Relaxed structures: Fm-3m Ag(110) on Ia-3 Mg3P2(110)

8 cells of Ag(110) on 1 of Mg3P2(110), with [1-12] along [1-1-1]; the film is strained by +3.6% and +3.6% in the plane and −2.2% along its normal. The learned potential PET-MAD placed the film on the substrate, for up to three pairs of terminations. DFT then relaxed up to 6 Å on each side of the interface, with the rest of the substrate held and the rest of the film rigid, and the same atoms of each slab alone.

The interface (Ag64Mg60P40), relaxed in r2SCAN+rVV10:
164
Lattice="10.365 0 0 -3.455 9.7722 0 0 0 44.8" pbc="T T F"
P 1.97 6.042 7.003
P -1.824 8.316 7.19
Mg 5.913 1.076 7.292
P 4.918 3.377 7.268
P 8.389 1.398 7.423
Mg 4.399 5.837 7.388
Mg 6.279 9.114 7.386
Mg -0.38 6.368 7.534
Mg 2.368 3.721 7.654
Mg 7.32 3.669 7.751
Mg -0.865 9.647 9.028
Mg 2.407 7.288 9.136
P 5.074 7.511 9.143
Mg -0.622 2.533 9.312
Mg 7.602 7.211 9.336
P -1.613 4.895 9.357
P 1.683 9.751 9.403
Mg 7.687 0.139 9.647
P 1.855 2.284 9.61
Mg 4.47 2.453 9.649
Mg 4.535 6.312 11.341
P -1.575 8.423 11.317
Mg 7.545 3.701 11.369
P 8.79 1.45 11.508
Mg -0.594 6.023 11.454
P 1.907 6.345 11.508
Mg 2.387 3.877 11.595
Mg 0.948 0.952 11.663
P 5.031 3.797 11.697
Mg 0.928 8.777 11.654
Mg 7.876 -0.001 13.338
P 8.474 5.002 13.413
Mg -2.626 7.52 13.392
Mg 4.284 2.156 13.559
P 1.727 2.443 13.613
P 5.182 7.329 13.613
Mg -0.829 2.73 13.668
Mg 2.626 7.139 13.834
P 1.891 9.657 13.813
Mg 5.944 4.887 13.889
P 8.801 1.106 15.529
Mg 1.055 1.015 15.645
Mg 2.489 3.903 15.59
Mg -0.966 5.869 15.592
P 5.019 3.434 15.729
P -1.891 8.32 15.729
Mg 0.605 8.662 15.813
Mg 6.305 1.204 15.868
P 1.564 6.223 15.929
Mg 5.855 8.374 15.866
Mg 9.31 2.413 17.624
P 1.564 2.558 17.645
Mg 6.081 4.79 17.569
P 5.182 0 17.845
P -1.728 4.886 17.845
Mg 2.85 7.458 17.79
Mg 4.06 2.314 17.899
P 5.346 7.214 18.044
Mg 0.829 4.982 18.12
Mg -2.4 7.36 18.066
Mg 1.055 1.398 19.823
P 5.346 3.549 19.761
Mg 0.605 8.568 19.822
Mg 6.305 1.11 19.876
P 8.801 1.452 19.96
P 1.891 6.338 19.96
Mg 5.855 8.757 20.045
Mg 7.876 3.904 20.098
Mg 4.421 5.869 20.099
P -1.891 8.666 20.16
Mg 4.267 2.626 21.829
Mg 0.964 4.897 21.797
P 5.002 0.116 21.865
P 1.721 2.443 22.041
Mg 7.74 7.039 22.031
P 5.185 7.337 22.075
Mg 2.626 7.631 22.149
Mg 9.543 2.251 22.3
P -1.554 4.772 22.263
Mg -0.977 9.771 22.403
Mg 5.949 0.996 24.011
P 1.903 6.021 24.025
Mg 4.508 5.896 24.08
Mg 5.946 8.783 24.059
P 5.006 3.436 24.165
Mg 2.391 3.517 24.245
Mg 7.492 3.777 24.229
Mg -0.59 6.081 24.341
P -1.903 8.293 24.268
P 8.475 1.334 24.413
P 4.976 7.416 26.096
Mg -0.86 9.652 26.128
P 8.608 4.831 26.235
P 1.701 9.727 26.19
P 1.87 2.281 26.324
Mg -0.608 2.617 26.253
Mg 2.357 7.133 26.296
Mg 7.487 7.048 26.396
Mg 4.477 2.641 26.548
Mg 7.741 0.103 26.563
Ag 7.537 3.52 28.078
Ag 4.336 5.972 28.098
Ag -0.675 6.056 28.097
Ag 0.734 1.007 28.159
Ag 2.457 3.817 28.154
Ag 5.999 8.447 28.237
Ag 0.776 8.485 28.194
Ag 5.928 1.16 28.291
Ag 8.553 1.147 29.352
Ag 5.055 3.591 29.43
Ag -1.775 8.412 29.352
Ag 3.317 1.169 29.489
Ag -0.11 3.55 29.461
Ag 6.912 6.006 29.468
Ag 1.754 6.131 29.454
Ag 3.415 8.495 29.498
Ag 0.771 1.133 30.903
Ag 2.487 3.622 30.904
Ag 7.687 3.57 30.871
Ag -0.888 6.015 30.877
Ag 4.293 6.027 30.874
Ag 0.785 8.502 30.913
Ag 6.002 8.466 30.933
Ag 5.964 1.159 30.958
Ag 8.564 1.144 32.263
Ag 3.367 1.165 32.281
Ag -0.082 3.583 32.272
Ag 5.104 3.6 32.283
Ag 1.669 6.045 32.288
Ag 6.864 6.017 32.275
Ag -1.788 8.466 32.262
Ag 3.389 8.462 32.285
Ag 0.796 1.146 33.662
Ag 5.978 1.146 33.662
Ag 2.523 3.589 33.662
Ag 7.706 3.589 33.662
Ag -0.932 6.032 33.662
Ag 4.251 6.032 33.662
Ag 0.796 8.475 33.662
Ag 5.978 8.475 33.662
Ag 3.391 1.151 35.036
Ag 8.574 1.151 35.036
Ag -0.064 3.594 35.036
Ag 5.119 3.594 35.036
Ag 1.664 6.037 35.036
Ag 6.846 6.037 35.036
Ag -1.791 8.48 35.036
Ag 3.391 8.48 35.036
Ag 0.798 1.149 36.531
Ag 5.981 1.149 36.531
Ag 2.526 3.592 36.531
Ag 7.708 3.592 36.531
Ag -0.929 6.035 36.531
Ag 4.253 6.035 36.531
Ag 0.798 8.478 36.531
Ag 5.981 8.478 36.531
Ag 3.387 1.149 37.767
Ag 8.57 1.149 37.767
Ag -0.068 3.592 37.767
Ag 5.115 3.592 37.767
Ag 1.66 6.035 37.767
Ag 6.842 6.035 37.767
Ag -1.795 8.478 37.767
Ag 3.387 8.478 37.767

The strained slab of Fm-3m Ag(110) alone (Ag64), relaxed in r2SCAN+rVV10:
64
Lattice="10.365 0 0 -3.455 9.7722 0 0 0 23.04" pbc="T T F"
Ag 0.787 1.143 6.794
Ag 5.97 1.143 6.794
Ag 2.515 3.586 6.794
Ag 7.697 3.586 6.794
Ag -0.94 6.029 6.794
Ag 4.242 6.029 6.794
Ag 0.787 8.472 6.794
Ag 5.97 8.472 6.794
Ag 3.378 1.143 8.005
Ag 8.561 1.143 8.005
Ag -0.077 3.586 8.005
Ag 5.106 3.586 8.005
Ag 1.651 6.029 8.005
Ag 6.834 6.029 8.005
Ag -1.804 8.472 8.005
Ag 3.379 8.472 8.005
Ag 0.786 1.141 9.501
Ag 5.969 1.141 9.501
Ag 2.514 3.584 9.501
Ag 7.696 3.584 9.501
Ag -0.941 6.027 9.501
Ag 4.241 6.027 9.501
Ag 0.786 8.47 9.501
Ag 5.969 8.47 9.501
Ag 3.377 1.139 10.85
Ag 8.559 1.139 10.85
Ag -0.078 3.582 10.85
Ag 5.104 3.582 10.85
Ag 1.649 6.025 10.85
Ag 6.832 6.025 10.85
Ag -1.806 8.469 10.85
Ag 3.377 8.469 10.85
Ag 0.785 1.139 12.23
Ag 5.968 1.139 12.23
Ag 2.513 3.582 12.23
Ag 7.695 3.582 12.23
Ag -0.942 6.025 12.23
Ag 4.24 6.025 12.23
Ag 0.785 8.468 12.23
Ag 5.968 8.468 12.23
Ag 3.381 1.145 13.605
Ag 8.563 1.145 13.605
Ag -0.074 3.588 13.605
Ag 5.108 3.588 13.605
Ag 1.653 6.031 13.605
Ag 6.836 6.031 13.605
Ag -1.802 8.474 13.605
Ag 3.381 8.474 13.605
Ag 0.788 1.142 15.1
Ag 5.97 1.142 15.1
Ag 2.515 3.585 15.1
Ag 7.698 3.585 15.1
Ag -0.94 6.028 15.1
Ag 4.243 6.028 15.1
Ag 0.788 8.471 15.1
Ag 5.97 8.471 15.1
Ag 3.377 1.143 16.336
Ag 8.56 1.143 16.336
Ag -0.078 3.586 16.336
Ag 5.105 3.586 16.336
Ag 1.65 6.029 16.336
Ag 6.832 6.029 16.336
Ag -1.805 8.472 16.336
Ag 3.377 8.472 16.336

The interface (Ag64Mg60P40), relaxed in r2SCAN+rVV10:
164
Lattice="10.365 0 0 -3.455 9.7722 0 0 0 44.8" pbc="T T F"
P 4.991 0.206 7.025
Mg 4.308 2.537 7.166
Mg 0.942 4.81 7.178
P 5.168 7.393 7.181
P 1.788 2.481 7.252
P -1.514 4.699 7.404
Mg 7.427 6.688 7.438
Mg 2.829 7.98 7.465
Mg -0.648 2.337 7.711
Mg 2.648 0.105 7.758
P 1.909 6.114 9.078
Mg 5.895 8.783 9.145
Mg 5.914 1.007 9.213
Mg 4.548 5.986 9.181
P -1.925 8.296 9.31
P 5.062 3.515 9.386
Mg 7.559 3.778 9.446
Mg 2.455 3.569 9.521
Mg -0.598 6.092 9.485
P 8.465 1.343 9.582
Mg -0.837 9.653 11.209
Mg 2.422 7.316 11.263
P 5.008 7.455 11.293
Mg -0.607 2.58 11.449
P 5.178 0.009 11.489
P -1.721 4.902 11.485
Mg 7.49 7.204 11.536
Mg 7.739 0.096 11.748
P 1.894 2.333 11.66
Mg 4.51 2.474 11.693
Mg 7.515 3.682 13.449
P -1.564 8.435 13.388
Mg -0.605 5.996 13.504
Mg 4.51 6.284 13.451
P 8.801 1.452 13.588
P 1.891 6.338 13.588
Mg 0.966 0.983 13.727
Mg 2.4 3.871 13.672
Mg 0.966 8.79 13.725
P 5.019 3.78 13.788
Mg 7.876 -0.001 15.428
P 8.474 5.002 15.504
Mg -2.626 7.52 15.483
Mg 4.284 2.156 15.649
P 1.727 2.443 15.704
P 5.182 7.329 15.704
Mg -0.829 2.73 15.758
Mg 2.626 7.139 15.925
P 1.891 9.657 15.904
Mg 5.944 4.887 15.979
P 8.801 1.106 17.62
Mg 1.055 1.015 17.735
Mg 2.489 3.903 17.681
Mg -0.966 5.869 17.683
P 5.019 3.434 17.82
P -1.891 8.32 17.82
Mg 0.605 8.662 17.904
Mg 6.305 1.204 17.958
P 1.564 6.223 18.019
Mg 5.855 8.374 17.956
Mg 9.31 2.413 19.714
P 1.564 2.558 19.735
Mg 6.081 4.79 19.66
P 5.182 0 19.935
P -1.728 4.886 19.935
Mg 2.85 7.458 19.881
Mg 4.06 2.314 19.99
P 5.346 7.214 20.135
Mg 0.829 4.982 20.211
Mg -2.4 7.36 20.156
P 5.361 3.549 21.83
Mg 1.055 1.365 21.883
Mg 0.602 8.563 21.919
Mg 6.314 1.1 21.977
P 8.804 1.448 22.02
P 1.896 6.343 22.06
Mg 7.88 3.906 22.198
Mg 4.421 5.861 22.215
P -1.902 8.646 22.243
Mg 5.838 8.749 22.161
Mg 4.285 2.636 23.886
Mg 0.973 4.862 23.875
P 5.022 0.121 23.989
P 1.744 2.437 24.129
Mg 7.727 7.03 24.109
P 5.163 7.31 24.228
Mg 9.571 2.233 24.33
Mg 2.61 7.624 24.252
Mg 2.507 0.022 24.401
P -1.544 4.767 24.393
P 1.868 5.895 26.075
P 5.045 3.463 26.167
P -1.863 8.387 26.211
Mg 6.031 8.791 26.158
Mg 5.796 0.905 26.296
P 8.354 1.235 26.258
Mg 4.425 5.958 26.289
Mg 7.627 3.677 26.365
Mg -0.639 6.214 26.405
Mg 2.361 3.28 26.476
Ag -0.874 9.748 28.03
Ag -0.749 2.359 28.079
Ag 7.524 7.098 28.118
Ag 2.446 7.324 28.061
Ag 4.262 2.267 28.224
Ag 5.941 4.738 28.234
Ag 0.823 4.784 28.217
Ag 4.203 9.576 28.186
Ag 8.579 4.751 29.3
Ag 1.701 2.338 29.408
Ag -0.143 7.219 29.436
Ag 5.024 7.183 29.353
Ag 6.841 9.629 29.434
Ag 1.647 9.658 29.414
Ag 6.897 2.311 29.466
Ag 3.375 4.775 29.485
Ag 2.474 7.214 30.84
Ag -0.94 9.665 30.833
Ag 4.266 2.319 30.922
Ag 9.461 2.311 30.855
Ag 0.765 4.766 30.914
Ag 5.989 4.762 30.91
Ag 7.673 7.203 30.879
Ag 4.249 9.627 30.906
Ag 8.559 4.754 32.234
Ag -0.092 7.223 32.25
Ag 5.088 7.192 32.244
Ag 6.844 9.651 32.247
Ag 1.655 2.314 32.261
Ag 6.859 2.313 32.259
Ag 3.375 4.775 32.265
Ag 1.645 9.636 32.263
Ag 4.242 2.318 33.64
Ag 9.424 2.318 33.64
Ag 0.787 4.761 33.64
Ag 5.969 4.761 33.64
Ag 2.514 7.204 33.64
Ag 7.697 7.204 33.64
Ag -0.941 9.648 33.64
Ag 4.242 9.648 33.64
Ag 1.655 2.324 35.014
Ag 6.837 2.324 35.014
Ag 3.382 4.767 35.014
Ag 8.565 4.767 35.014
Ag -0.073 7.21 35.014
Ag 5.11 7.21 35.014
Ag 1.655 9.653 35.014
Ag 6.837 9.653 35.014
Ag 4.244 2.321 36.509
Ag 9.427 2.321 36.509
Ag 0.789 4.764 36.509
Ag 5.972 4.764 36.509
Ag 2.517 7.207 36.509
Ag 7.699 7.207 36.509
Ag -0.938 9.65 36.509
Ag 4.244 9.65 36.509
Ag 1.651 2.322 37.745
Ag 6.834 2.322 37.745
Ag 3.379 4.765 37.745
Ag 8.561 4.765 37.745
Ag -0.076 7.208 37.745
Ag 5.106 7.208 37.745
Ag 1.651 9.651 37.745
Ag 6.834 9.651 37.745
